Relaxed structures from a DFT study of one NO molecule in organosilicate glass (SiCOH) with one methyl group to three Si (modelled as Si30C10O55H30)

They can include metastable forms, forms that only their symmetry keeps from distorting, and reference structures, such as a clean host or a free molecule. Many lattices were held, and may come from another functional. Learned potentials proposed many of the starting structures, and made any amorphous part.

A cell of the film with one added NO (10 C, 30 H, 1 N, 56 O and 30 Si atoms, net moment 1 μB), relaxed in r2SCAN+rVV10:
127
Lattice="11.9512 -0.0943 0.067 -0.0942 12.1278 0.0674 0.0664 0.0679 11.9111" pbc="T T T"
O 2.636 5.854 0.124
Si 2.776 2.349 0.199
O 5.276 8.457 0.312
Si 9.556 11.708 0.295
O 3.002 10.624 0.4
O 8.789 3.575 0.616
Si 8.397 5.16 0.632
C 7.881 11.019 0.586
O 3.498 1.044 0.832
O 9.77 6.036 0.825
H 7.936 9.975 0.913
O 1.861 3 1.343
O 0.371 6.822 1.273
H 7.331 11.592 1.337
N 4.879 8.234 1.383
O 11.568 4.256 1.476
Si 2.782 11.782 1.508
O 10.537 11.499 1.591
Si 11.072 5.766 1.741
O 1.184 11.998 1.692
H 6.298 4.946 1.852
C 7.239 5.482 2.017
O 11.551 1.77 2.107
Si 0.478 3.205 2.12
H 7.009 6.548 2.107
Si 11.796 0.189 2.282
H 7.667 5.143 2.968
H 4.621 11.074 2.991
H 4.305 2.542 3.065
H 9.773 8.578 3.057
C 3.539 11.215 3.081
H 5.324 1.107 3.243
O 10.656 5.932 3.295
H 3.098 10.24 3.319
H 11.502 8.47 3.415
H 8.666 10.944 3.352
H 6.015 2.712 3.486
C 5.12 2.098 3.649
O 0.845 3.583 3.639
H 10.674 10.013 3.562
C 10.564 8.944 3.72
H 5.477 5.935 3.819
H 8.113 0.355 3.878
H 3.336 11.887 3.92
O 11.68 12.013 3.933
H 7.051 11.005 4.073
C 8.07 11.405 4.142
H 4.791 7.282 4.72
O 2.713 5.027 4.78
C 5.243 6.291 4.824
Si 10.572 5.652 4.888
Si 1.268 4.339 4.996
O 10.79 2.006 5.165
O 9.629 4.365 5.201
Si 11.413 0.513 5.309
Si 4.75 2.127 5.449
O 0.124 5.43 5.356
H 6.182 6.393 5.378
Si 10.199 8.568 5.48
O 9.944 6.952 5.622
Si 4.088 5.146 5.661
O 3.305 1.465 5.844
Si 8.743 11.061 5.826
O 8.305 2.19 5.935
O 4.743 3.682 5.918
Si 9.737 2.94 5.969
O 8.911 9.44 6.035
O 0.811 0.685 6.124
O 10.232 11.686 6.067
O 1.394 3.273 6.207
O 5.861 1.297 6.288
H 4.46 8.963 6.41
O 11.49 8.955 6.388
Si 1.906 1.782 6.589
Si 7.365 1.242 6.872
O 7.771 11.817 6.905
H 4.285 10.62 7.01
O 3.692 5.703 7.122
C 4.456 9.581 7.313
O 10.24 3.139 7.489
Si 0.067 9.155 7.832
O 1.681 9.208 7.785
H 5.45 9.52 7.768
O 1.268 5.976 8.13
H 5.864 6.696 8.092
O 2.063 1.703 8.197
H 7.628 6.579 8.265
O 7.435 1.831 8.36
Si 2.854 6.011 8.44
Si 3.147 9.037 8.473
O 11.437 10.377 8.632
C 6.689 6.737 8.808
O 11.493 7.79 8.759
H 5.056 0.539 8.996
Si 10.676 3.662 8.951
O 10.749 5.28 8.952
O 3.29 7.482 8.956
Si 0.024 6.402 9.088
H 6.721 7.742 9.241
H 4.136 2.017 9.259
O 0.207 3.235 9.271
Si 1.085 1.9 9.479
O 6.377 3.99 9.497
O 0.06 0.667 9.588
C 4.972 1.426 9.633
Si 6.541 2.37 9.615
O 3.182 4.942 9.61
O 3.207 9.9 9.849
O 9.619 3.163 10.044
Si 11.615 11.148 10.034
Si 6.524 5.485 10.136
H 4.74 1.077 10.642
O 0.531 6.4 10.624
O 1.962 1.998 10.823
O 0.876 10.62 10.826
O 10.267 11.036 10.909
O 7.412 2.075 10.962
Si 3.749 5.065 11.128
O 7.823 5.605 11.104
O 5.209 5.75 11.096
Si 2.273 9.897 11.167
Si 8.915 2.533 11.354
H 7.375 11.117 11.564
O 3.916 3.559 11.713
O 1.956 8.404 11.678
O 9.718 1.246 11.867
Si 1.415 6.909 11.879

A cell of the film with one added NO (10 C, 30 H, 1 N, 56 O and 30 Si atoms, net moment 1 μB), relaxed in r2SCAN+rVV10:
127
Lattice="11.9512 -0.0943 0.067 -0.0942 12.1278 0.0674 0.0664 0.0679 11.9111" pbc="T T T"
O 2.632 5.847 0.119
Si 2.779 2.347 0.199
N 5.192 8.299 0.337
Si 9.557 11.709 0.292
O 3.007 10.62 0.4
O 8.791 3.575 0.615
Si 8.402 5.161 0.635
C 7.88 11.026 0.586
O 3.501 1.041 0.83
O 9.777 6.035 0.823
H 7.93 9.981 0.912
O 1.867 3 1.345
O 0.376 6.823 1.272
H 7.335 11.601 1.34
O 4.759 8.105 1.401
O 11.574 4.257 1.478
Si 2.785 11.78 1.507
O 10.539 11.501 1.588
Si 11.078 5.767 1.741
O 1.186 11.996 1.689
H 6.297 4.979 1.852
C 7.252 5.486 2.026
O 11.556 1.771 2.104
Si 0.483 3.205 2.121
H 7.053 6.556 2.136
Si 11.799 0.189 2.279
H 7.671 5.118 2.969
H 4.619 11.074 2.996
H 4.3 2.546 3.065
H 9.765 8.579 3.056
C 3.538 11.217 3.083
H 5.319 1.111 3.24
O 10.659 5.935 3.294
H 3.095 10.243 3.324
H 11.496 8.476 3.409
H 8.663 10.952 3.352
H 6.011 2.716 3.48
C 5.117 2.102 3.646
O 0.849 3.581 3.64
H 10.665 10.018 3.557
C 10.557 8.948 3.717
H 5.476 5.935 3.813
H 8.108 0.36 3.882
H 3.333 11.891 3.918
O 11.681 12.014 3.931
H 7.049 11.008 4.075
C 8.067 11.41 4.144
H 4.784 7.285 4.708
O 2.714 5.03 4.78
C 5.241 6.296 4.816
Si 10.574 5.657 4.887
Si 1.27 4.341 4.997
O 10.792 2.01 5.16
O 9.632 4.37 5.201
Si 11.414 0.516 5.305
Si 4.751 2.132 5.447
O 0.127 5.433 5.356
H 6.18 6.406 5.368
Si 10.198 8.574 5.478
O 9.946 6.957 5.621
Si 4.09 5.151 5.658
O 3.307 1.471 5.845
Si 8.743 11.066 5.827
O 8.307 2.194 5.932
O 4.747 3.688 5.915
Si 9.739 2.943 5.966
O 8.911 9.445 6.035
O 0.812 0.689 6.121
O 10.232 11.691 6.065
O 1.395 3.277 6.21
O 5.863 1.302 6.285
H 4.477 8.958 6.417
O 11.491 8.962 6.383
Si 1.907 1.786 6.589
Si 7.366 1.249 6.87
O 7.773 11.823 6.907
H 4.293 10.617 7.01
O 3.698 5.711 7.12
C 4.465 9.579 7.318
O 10.243 3.138 7.487
Si 0.072 9.156 7.825
O 1.686 9.205 7.774
H 5.454 9.523 7.781
O 1.273 5.972 8.13
H 5.863 6.706 8.102
O 2.064 1.703 8.197
H 7.627 6.589 8.273
O 7.435 1.843 8.356
Si 2.859 6.012 8.439
Si 3.148 9.037 8.471
O 11.446 10.375 8.633
O 11.497 7.788 8.748
C 6.688 6.745 8.816
Si 10.677 3.661 8.949
O 10.753 5.28 8.947
H 5.069 0.533 9.002
O 3.289 7.483 8.959
Si 0.026 6.402 9.083
H 4.139 2.008 9.247
O 0.207 3.233 9.272
H 6.72 7.748 9.254
Si 1.087 1.899 9.48
O 6.374 3.995 9.502
O 0.065 0.664 9.59
C 4.976 1.425 9.632
Si 6.541 2.375 9.615
O 3.191 4.941 9.605
O 3.198 9.906 9.843
O 9.619 3.166 10.042
Si 11.618 11.146 10.036
Si 6.525 5.49 10.141
H 4.739 1.082 10.641
O 0.529 6.404 10.621
O 1.964 1.999 10.823
O 0.873 10.617 10.836
O 10.266 11.036 10.906
O 7.414 2.077 10.96
Si 3.75 5.062 11.127
O 7.824 5.608 11.11
O 5.209 5.752 11.103
Si 2.274 9.896 11.167
Si 8.917 2.534 11.353
H 7.372 11.128 11.566
O 3.92 3.556 11.71
O 1.961 8.402 11.677
O 9.721 1.248 11.863
Si 1.415 6.908 11.875

A cell of the film with one added NO (10 C, 30 H, 1 N, 56 O and 30 Si atoms, net moment 1 μB), relaxed in r2SCAN+rVV10:
127
Lattice="11.9512 -0.0943 0.067 -0.0942 12.1278 0.0674 0.0664 0.0679 11.9111" pbc="T T T"
O 2.628 5.849 0.135
Si 2.785 2.358 0.183
Si 9.556 11.72 0.279
O 3.004 10.632 0.372
O 8.804 3.581 0.601
Si 8.404 5.163 0.629
C 7.873 11.059 0.585
O 3.504 1.051 0.815
O 9.772 6.042 0.832
H 7.909 10.017 0.916
O 1.863 3.005 1.324
O 0.37 6.835 1.258
H 7.342 11.646 1.339
O 11.575 4.264 1.48
Si 2.788 11.786 1.485
O 10.54 11.506 1.572
Si 11.079 5.775 1.74
O 1.189 12.003 1.669
H 6.314 4.907 1.854
C 7.24 5.469 2.013
O 11.558 1.773 2.102
Si 0.487 3.207 2.111
H 6.983 6.53 2.087
Si 11.802 0.19 2.265
H 7.676 5.154 2.968
H 4.628 11.089 2.965
H 4.309 2.506 3.054
H 9.634 8.592 3.085
C 3.546 11.221 3.056
H 5.348 1.086 3.228
O 10.678 5.946 3.298
H 11.38 8.482 3.345
H 3.112 10.242 3.289
H 8.595 10.944 3.369
H 6.013 2.7 3.486
H 10.564 10.025 3.544
C 5.127 2.071 3.639
O 0.869 3.578 3.629
C 10.462 8.954 3.704
H 5.461 5.902 3.805
H 8.049 0.347 3.92
H 3.335 11.887 3.896
O 11.685 12.002 3.915
H 6.997 10.992 4.128
O 1.767 8.169 4.168
C 8.015 11.396 4.176
O 2.726 5.023 4.792
C 5.291 6.228 4.833
H 4.903 7.25 4.8
Si 10.583 5.649 4.886
Si 1.28 4.323 4.995
O 10.796 1.998 5.148
O 9.635 4.361 5.183
N 2.194 7.798 5.188
Si 11.412 0.501 5.289
H 6.257 6.242 5.349
Si 4.753 2.085 5.438
O 0.131 5.407 5.358
Si 10.176 8.569 5.476
O 9.957 6.947 5.627
Si 4.109 5.112 5.67
O 3.309 1.418 5.833
Si 8.73 11.054 5.844
O 8.31 2.184 5.922
O 4.738 3.636 5.915
Si 9.742 2.935 5.951
O 10.226 11.675 6.042
O 0.807 0.664 6.11
O 8.897 9.434 6.064
O 1.413 3.246 6.194
O 5.872 1.264 6.275
H 4.491 9.027 6.392
O 11.483 8.972 6.359
Si 1.912 1.751 6.576
Si 7.372 1.246 6.871
O 7.792 11.825 6.942
H 4.286 10.677 7.006
O 3.732 5.663 7.136
C 4.466 9.636 7.301
O 10.248 3.138 7.47
O 1.683 9.242 7.737
Si 0.069 9.168 7.801
H 5.451 9.584 7.774
O 1.289 5.971 8.11
H 5.868 6.713 8.096
O 2.068 1.676 8.184
O 7.428 1.872 8.344
H 7.63 6.582 8.268
Si 2.873 6.018 8.427
Si 3.146 9.064 8.434
O 11.434 10.379 8.616
O 11.518 7.793 8.725
C 6.693 6.752 8.81
Si 10.688 3.664 8.93
O 10.771 5.282 8.927
O 3.297 7.506 8.901
H 5.073 0.546 8.995
Si 0.044 6.406 9.062
H 4.14 2.018 9.249
O 0.216 3.225 9.246
H 6.736 7.759 9.236
Si 1.094 1.892 9.466
O 6.364 4.01 9.509
O 0.07 0.659 9.592
C 4.979 1.434 9.629
Si 6.54 2.391 9.611
O 3.191 4.974 9.62
O 3.185 9.911 9.821
O 9.629 3.177 10.025
Si 11.609 11.142 10.025
Si 6.522 5.506 10.145
H 4.745 1.087 10.638
O 0.541 6.413 10.603
O 1.976 2.01 10.803
O 0.855 10.595 10.824
O 7.424 2.086 10.948
O 10.254 11.038 10.891
Si 3.757 5.083 11.138
O 7.829 5.618 11.105
O 5.213 5.778 11.11
Si 2.268 9.897 11.15
Si 8.928 2.543 11.336
H 7.359 11.168 11.569
O 3.928 3.57 11.708
O 1.979 8.4 11.669
O 9.735 1.257 11.843
Si 1.417 6.912 11.867

A cell of the film with one added NO (10 C, 30 H, 1 N, 56 O and 30 Si atoms, net moment 1 μB), relaxed in r2SCAN+rVV10:
127
Lattice="11.9512 -0.0943 0.067 -0.0942 12.1278 0.0674 0.0664 0.0679 11.9111" pbc="T T T"
O 2.614 5.83 0.115
Si 2.781 2.341 0.183
Si 9.553 11.705 0.287
O 3 10.586 0.44
O 8.79 3.562 0.61
Si 8.386 5.144 0.628
C 7.874 11.028 0.575
O 3.501 1.028 0.804
O 9.754 6.025 0.832
H 7.919 9.982 0.897
O 0.351 6.829 1.249
O 1.863 2.981 1.331
H 7.337 11.602 1.334
O 11.579 4.26 1.465
Si 2.763 11.785 1.502
O 10.513 11.508 1.6
O 1.16 12.013 1.63
Si 11.066 5.764 1.733
H 6.291 4.895 1.849
C 7.216 5.46 2.005
O 11.539 1.78 2.105
Si 0.483 3.204 2.108
H 6.956 6.522 2.064
Si 11.788 0.198 2.264
N 2.827 7.712 2.846
H 7.649 5.157 2.964
H 4.313 2.553 3.061
H 9.758 8.585 3.065
H 4.531 11.082 3.075
C 3.46 11.299 3.127
H 5.344 1.124 3.22
O 10.669 5.931 3.291
H 11.491 8.463 3.393
H 8.648 10.915 3.352
H 6.022 2.732 3.482
H 2.951 10.386 3.454
C 5.132 2.108 3.638
O 0.864 3.583 3.624
H 10.678 10.015 3.552
O 2.081 7.805 3.738
C 10.562 8.946 3.714
H 5.462 5.965 3.811
H 8.123 0.338 3.873
O 11.712 12.013 3.915
H 3.284 12.056 3.895
H 7.043 11.003 4.092
C 8.068 11.39 4.145
O 2.748 5.008 4.767
C 5.286 6.268 4.845
H 4.89 7.288 4.826
Si 10.601 5.654 4.885
Si 1.293 4.333 4.982
O 10.809 2.002 5.148
O 9.659 4.366 5.202
Si 11.433 0.509 5.29
O 0.159 5.432 5.341
Si 4.769 2.116 5.441
H 6.251 6.285 5.363
Si 10.223 8.571 5.478
O 9.979 6.953 5.623
Si 4.115 5.129 5.665
O 3.324 1.457 5.841
Si 8.76 11.055 5.823
O 8.322 2.189 5.915
O 4.768 3.666 5.927
Si 9.757 2.934 5.956
O 8.934 9.436 6.043
O 10.252 11.68 6.043
O 0.829 0.678 6.108
O 1.413 3.265 6.192
O 5.884 1.276 6.265
H 4.409 9.026 6.379
O 11.519 8.966 6.377
Si 1.922 1.775 6.578
Si 7.385 1.243 6.858
O 7.803 11.821 6.908
O 3.702 5.69 7.118
H 4.303 10.657 7.058
C 4.456 9.601 7.31
O 10.254 3.117 7.48
H 5.461 9.494 7.727
Si 0.079 9.16 7.829
O 1.692 9.222 7.808
O 1.278 5.981 8.115
H 5.87 6.696 8.085
O 2.068 1.695 8.187
O 7.44 1.849 8.339
H 7.632 6.56 8.261
Si 2.863 6.009 8.433
Si 3.163 9.042 8.481
O 11.438 10.374 8.632
O 11.495 7.787 8.738
C 6.694 6.73 8.802
Si 10.684 3.657 8.937
O 10.757 5.275 8.92
O 3.307 7.48 8.941
H 5.084 0.515 8.989
Si 0.027 6.4 9.067
H 4.143 1.985 9.227
H 6.737 7.736 9.23
O 0.215 3.234 9.26
Si 1.089 1.897 9.467
O 6.359 3.988 9.491
O 0.061 0.666 9.581
C 4.984 1.408 9.615
Si 6.542 2.37 9.599
O 3.184 4.94 9.603
O 3.24 9.889 9.867
O 9.626 3.17 10.034
Si 11.628 11.146 10.033
Si 6.515 5.482 10.133
H 4.746 1.067 10.625
O 0.523 6.393 10.606
O 1.97 1.997 10.805
O 0.905 10.628 10.812
O 7.417 2.074 10.943
O 10.287 11.023 10.918
Si 3.746 5.062 11.124
O 7.817 5.589 11.099
O 5.202 5.756 11.092
Si 2.287 9.887 11.173
Si 8.92 2.53 11.339
H 7.358 11.139 11.56
O 3.921 3.554 11.705
O 1.95 8.39 11.657
O 9.723 1.241 11.842
Si 1.405 6.898 11.864

A cell of the film with one added NO (10 C, 30 H, 1 N, 56 O and 30 Si atoms, net moment 1 μB), relaxed in r2SCAN+rVV10:
127
Lattice="11.9512 -0.0943 0.067 -0.0942 12.1278 0.0674 0.0664 0.0679 11.9111" pbc="T T T"
O 2.606 5.831 0.121
Si 2.782 2.343 0.189
Si 9.553 11.721 0.282
O 2.997 10.601 0.424
O 8.795 3.569 0.613
Si 8.386 5.15 0.64
C 7.865 11.059 0.559
O 3.499 1.033 0.817
O 9.752 6.034 0.843
H 7.898 10.014 0.884
O 0.35 6.84 1.241
O 1.86 2.987 1.332
H 7.324 11.641 1.31
O 11.581 4.27 1.467
Si 2.755 11.786 1.501
O 10.504 11.522 1.601
O 1.151 12.021 1.62
Si 11.069 5.773 1.738
H 6.292 4.897 1.865
C 7.22 5.459 2.021
O 11.538 1.791 2.116
Si 0.484 3.214 2.114
H 6.963 6.522 2.087
Si 11.784 0.206 2.264
O 3.086 7.621 2.854
H 7.654 5.151 2.979
H 4.313 2.524 3.06
H 9.734 8.58 3.065
H 4.506 11.049 3.076
C 3.435 11.267 3.122
H 5.329 1.087 3.232
O 10.682 5.94 3.299
N 2.084 7.752 3.436
H 11.473 8.487 3.385
H 2.918 10.346 3.413
H 8.613 10.926 3.358
H 6.023 2.69 3.48
H 10.636 10.024 3.545
C 5.128 2.077 3.641
O 0.871 3.603 3.626
C 10.538 8.954 3.709
H 5.445 5.986 3.815
H 8.084 0.343 3.892
H 3.253 12.004 3.908
O 11.712 12.015 3.914
H 7.016 11 4.118
C 8.039 11.394 4.16
O 2.75 5.026 4.787
Si 10.602 5.659 4.891
C 5.319 6.246 4.867
H 4.979 7.284 4.915
Si 1.297 4.344 4.99
O 10.805 2.006 5.141
O 9.656 4.372 5.203
Si 11.428 0.512 5.287
Si 4.763 2.098 5.443
O 0.153 5.431 5.36
H 6.298 6.188 5.353
Si 10.214 8.578 5.475
O 9.977 6.959 5.627
Si 4.123 5.12 5.675
O 3.319 1.439 5.845
Si 8.751 11.059 5.831
O 8.318 2.191 5.917
O 4.759 3.648 5.924
Si 9.754 2.936 5.953
O 8.926 9.44 6.049
O 10.244 11.684 6.036
O 0.819 0.681 6.113
O 1.42 3.265 6.19
O 5.882 1.267 6.271
H 4.397 9.044 6.366
O 11.514 8.98 6.365
Si 1.919 1.772 6.579
Si 7.383 1.248 6.865
O 7.806 11.827 6.926
O 3.725 5.679 7.133
H 4.316 10.665 7.067
C 4.455 9.604 7.304
O 10.256 3.113 7.477
H 5.46 9.477 7.716
Si 0.076 9.167 7.816
O 1.69 9.227 7.793
O 1.288 5.979 8.106
H 5.874 6.703 8.094
O 2.068 1.697 8.188
O 7.436 1.866 8.341
H 7.635 6.564 8.277
Si 2.87 6.008 8.435
Si 3.158 9.045 8.472
O 11.434 10.375 8.628
O 11.498 7.787 8.718
C 6.695 6.737 8.814
Si 10.685 3.659 8.932
O 10.764 5.277 8.904
O 3.304 7.485 8.936
H 5.106 0.502 9.022
Si 0.032 6.403 9.05
H 4.148 1.968 9.217
H 6.739 7.744 9.242
O 0.212 3.23 9.264
Si 1.092 1.896 9.47
O 6.353 3.996 9.507
O 0.071 0.661 9.586
C 4.989 1.408 9.627
Si 6.541 2.379 9.608
O 3.18 4.945 9.613
O 3.231 9.893 9.858
O 9.621 3.189 10.031
Si 11.624 11.142 10.032
Si 6.511 5.491 10.146
H 4.743 1.086 10.642
O 0.523 6.404 10.592
O 1.975 2 10.807
O 0.891 10.606 10.811
O 7.423 2.08 10.947
O 10.283 11.028 10.917
Si 3.744 5.065 11.133
O 7.812 5.599 11.114
O 5.197 5.766 11.103
Si 2.285 9.887 11.169
Si 8.925 2.542 11.337
H 7.362 11.173 11.536
O 3.923 3.557 11.713
O 1.968 8.389 11.666
O 9.739 1.255 11.831
Si 1.402 6.901 11.853

A cell of the film with one added NO (10 C, 30 H, 1 N, 56 O and 30 Si atoms, net moment 1 μB), relaxed in r2SCAN+rVV10:
127
Lattice="11.9512 -0.0943 0.067 -0.0942 12.1278 0.0674 0.0664 0.0679 11.9111" pbc="T T T"
O 2.62 5.848 0.125
Si 2.773 2.349 0.2
Si 9.57 11.731 0.302
O 3.008 10.61 0.418
O 8.775 3.58 0.61
Si 8.384 5.165 0.616
C 7.878 11.085 0.594
O 3.493 1.042 0.833
O 9.759 6.037 0.817
H 7.898 10.029 0.882
O 1.853 3 1.34
O 0.36 6.82 1.274
H 7.367 11.649 1.379
O 11.555 4.254 1.473
Si 2.778 11.781 1.512
O 10.533 11.503 1.607
Si 11.059 5.765 1.736
O 1.178 11.999 1.679
H 6.29 4.932 1.842
C 7.218 5.494 1.994
O 11.548 1.772 2.121
Si 0.472 3.209 2.119
H 6.964 6.557 2.052
Si 11.799 0.192 2.288
H 7.654 5.192 2.953
H 9.802 8.585 3.049
H 4.59 11.075 3.029
H 4.321 2.535 3.051
C 3.511 11.237 3.103
H 5.334 1.098 3.242
O 10.64 5.931 3.29
H 8.69 10.956 3.33
H 11.526 8.462 3.421
H 3.05 10.276 3.361
H 6.029 2.702 3.48
C 5.131 2.092 3.641
O 0.844 3.593 3.635
H 10.711 10.012 3.564
C 10.59 8.943 3.72
H 5.475 5.953 3.826
H 8.16 0.378 3.85
H 3.309 11.93 3.923
O 11.698 12.014 3.941
H 7.072 11.045 4.041
C 8.097 11.428 4.115
H 4.768 7.296 4.724
O 2.712 5.036 4.772
C 5.232 6.31 4.829
Si 10.567 5.656 4.884
Si 1.266 4.35 4.991
O 10.793 2.01 5.161
O 9.628 4.368 5.204
Si 11.422 0.52 5.311
O 0.122 5.44 5.349
Si 4.754 2.133 5.44
H 6.168 6.425 5.385
Si 10.205 8.572 5.475
O 9.94 6.957 5.618
Si 4.085 5.151 5.656
O 3.306 1.481 5.838
Si 8.752 11.072 5.801
O 8.307 2.189 5.934
O 4.753 3.691 5.897
Si 9.739 2.941 5.968
O 8.911 9.45 6.008
O 0.815 0.696 6.132
O 10.238 11.692 6.067
O 1.393 3.285 6.204
O 5.859 1.303 6.287
H 4.477 8.968 6.421
O 11.484 8.961 6.398
Si 1.91 1.797 6.588
Si 7.363 1.242 6.867
O 7.768 11.814 6.88
H 4.273 10.627 7.011
O 3.68 5.687 7.122
C 4.457 9.591 7.321
O 10.243 3.136 7.487
Si 0.068 9.162 7.84
O 1.682 9.208 7.791
H 5.445 9.549 7.788
H 5.853 6.494 8.009
O 1.263 5.985 8.132
O 2.073 1.722 8.196
H 7.609 6.584 8.276
O 7.437 1.819 8.358
Si 2.85 6.009 8.442
Si 3.15 9.036 8.476
O 11.451 10.39 8.638
C 6.629 6.658 8.761
O 11.49 7.8 8.768
Si 10.677 3.668 8.947
O 10.744 5.287 8.939
O 3.295 7.479 8.95
O 8.543 9.404 9.049
H 5.167 0.391 9.123
Si 0.017 6.409 9.087
H 6.519 7.677 9.143
H 4.171 1.845 9.196
O 0.209 3.246 9.27
N 7.676 10.149 9.268
Si 1.091 1.913 9.476
O 6.35 3.938 9.538
O 0.067 0.678 9.582
Si 6.548 2.322 9.634
O 3.174 4.941 9.614
C 5.009 1.33 9.666
O 3.212 9.89 9.859
O 9.619 3.175 10.041
Si 11.628 11.161 10.04
Si 6.504 5.451 10.133
O 0.516 6.399 10.626
H 4.737 1.063 10.689
O 1.966 2.003 10.819
O 0.891 10.637 10.831
O 10.284 11.049 10.923
O 7.442 2.032 10.965
Si 3.741 5.065 11.133
O 7.815 5.604 11.083
O 5.202 5.748 11.1
Si 2.277 9.896 11.176
Si 8.931 2.534 11.354
H 7.352 11.248 11.589
O 3.914 3.559 11.717
O 1.942 8.403 11.681
O 9.766 1.269 11.871
Si 1.403 6.906 11.879

A cell of the film with one added NO (10 C, 30 H, 1 N, 56 O and 30 Si atoms, net moment 1 μB), relaxed in r2SCAN+rVV10:
127
Lattice="11.9512 -0.0943 0.067 -0.0942 12.1278 0.0674 0.0664 0.0679 11.9111" pbc="T T T"
O 2.62 5.853 0.128
Si 2.775 2.356 0.204
Si 9.577 11.729 0.288
O 3.016 10.616 0.416
O 8.772 3.577 0.607
Si 8.382 5.163 0.612
C 7.886 11.085 0.585
O 3.493 1.048 0.836
O 9.756 6.036 0.812
H 7.905 10.03 0.876
O 1.853 3.007 1.344
O 0.357 6.82 1.278
H 7.379 11.653 1.371
O 11.549 4.254 1.474
Si 2.79 11.782 1.517
O 10.55 11.498 1.586
Si 11.053 5.765 1.736
O 1.191 11.996 1.703
H 6.287 4.93 1.837
C 7.215 5.493 1.989
H 6.959 6.556 2.045
O 11.552 1.769 2.115
Si 0.469 3.21 2.119
Si 11.802 0.189 2.287
H 7.649 5.192 2.949
H 4.32 2.542 3.047
H 4.62 11.08 3.014
H 9.788 8.599 3.052
C 3.54 11.232 3.098
H 5.334 1.106 3.241
O 10.628 5.936 3.288
H 3.089 10.264 3.349
H 8.71 10.973 3.33
H 11.512 8.46 3.424
H 6.026 2.712 3.481
C 5.129 2.1 3.639
O 0.833 3.597 3.636
H 10.71 10.017 3.569
C 10.58 8.95 3.723
H 5.461 5.975 3.822
H 8.171 0.391 3.852
H 3.337 11.916 3.925
O 11.676 12.017 3.94
H 7.084 11.057 4.023
C 8.107 11.44 4.111
H 4.758 7.314 4.729
O 2.702 5.047 4.768
C 5.22 6.326 4.828
Si 10.556 5.665 4.883
Si 1.256 4.36 4.989
O 10.778 2.015 5.16
O 9.619 4.376 5.204
Si 11.41 0.526 5.312
O 0.113 5.452 5.346
Si 4.746 2.145 5.437
H 6.157 6.435 5.383
Si 10.194 8.579 5.478
O 9.929 6.964 5.617
Si 4.074 5.163 5.652
O 3.296 1.495 5.833
Si 8.746 11.081 5.804
O 8.296 2.205 5.942
O 4.747 3.704 5.888
Si 9.73 2.951 5.97
O 8.899 9.458 6.011
O 0.808 0.708 6.126
O 10.232 11.699 6.078
O 1.384 3.298 6.204
O 5.848 1.317 6.29
H 4.515 8.966 6.444
O 11.474 8.966 6.401
Si 1.901 1.809 6.585
Si 7.353 1.25 6.867
O 7.755 11.823 6.873
H 4.296 10.623 7.03
O 3.671 5.692 7.121
C 4.477 9.588 7.343
O 10.243 3.149 7.487
Si 0.083 9.164 7.832
O 1.698 9.185 7.756
H 5.458 9.548 7.825
H 5.855 6.435 7.988
O 1.261 5.985 8.138
O 2.066 1.734 8.194
H 7.606 6.56 8.268
O 7.428 1.815 8.363
Si 2.848 6.008 8.446
Si 3.15 9.03 8.476
O 11.507 10.405 8.633
C 6.621 6.627 8.742
O 11.504 7.812 8.775
Si 10.674 3.679 8.948
O 10.741 5.298 8.945
O 3.297 7.476 8.961
N 8.62 9.328 8.952
H 5.159 0.38 9.128
Si 0.017 6.416 9.093
H 6.49 7.649 9.107
H 4.166 1.836 9.215
O 0.206 3.257 9.275
O 7.686 9.904 9.348
Si 1.091 1.926 9.479
O 0.07 0.69 9.595
Si 6.543 2.309 9.644
O 6.338 3.924 9.556
O 3.173 4.939 9.617
C 5.006 1.315 9.679
O 3.183 9.894 9.853
O 9.613 3.179 10.037
Si 11.639 11.17 10.041
Si 6.5 5.443 10.132
O 0.516 6.403 10.631
H 4.737 1.042 10.701
O 1.972 2.016 10.819
O 0.882 10.651 10.864
O 10.276 11.048 10.898
O 7.447 2.017 10.969
Si 3.741 5.069 11.136
O 7.814 5.603 11.078
O 5.201 5.753 11.099
Si 2.269 9.901 11.184
Si 8.933 2.531 11.351
H 7.358 11.245 11.583
O 3.918 3.565 11.726
O 1.939 8.409 11.692
O 9.777 1.269 11.863
Si 1.402 6.91 11.885
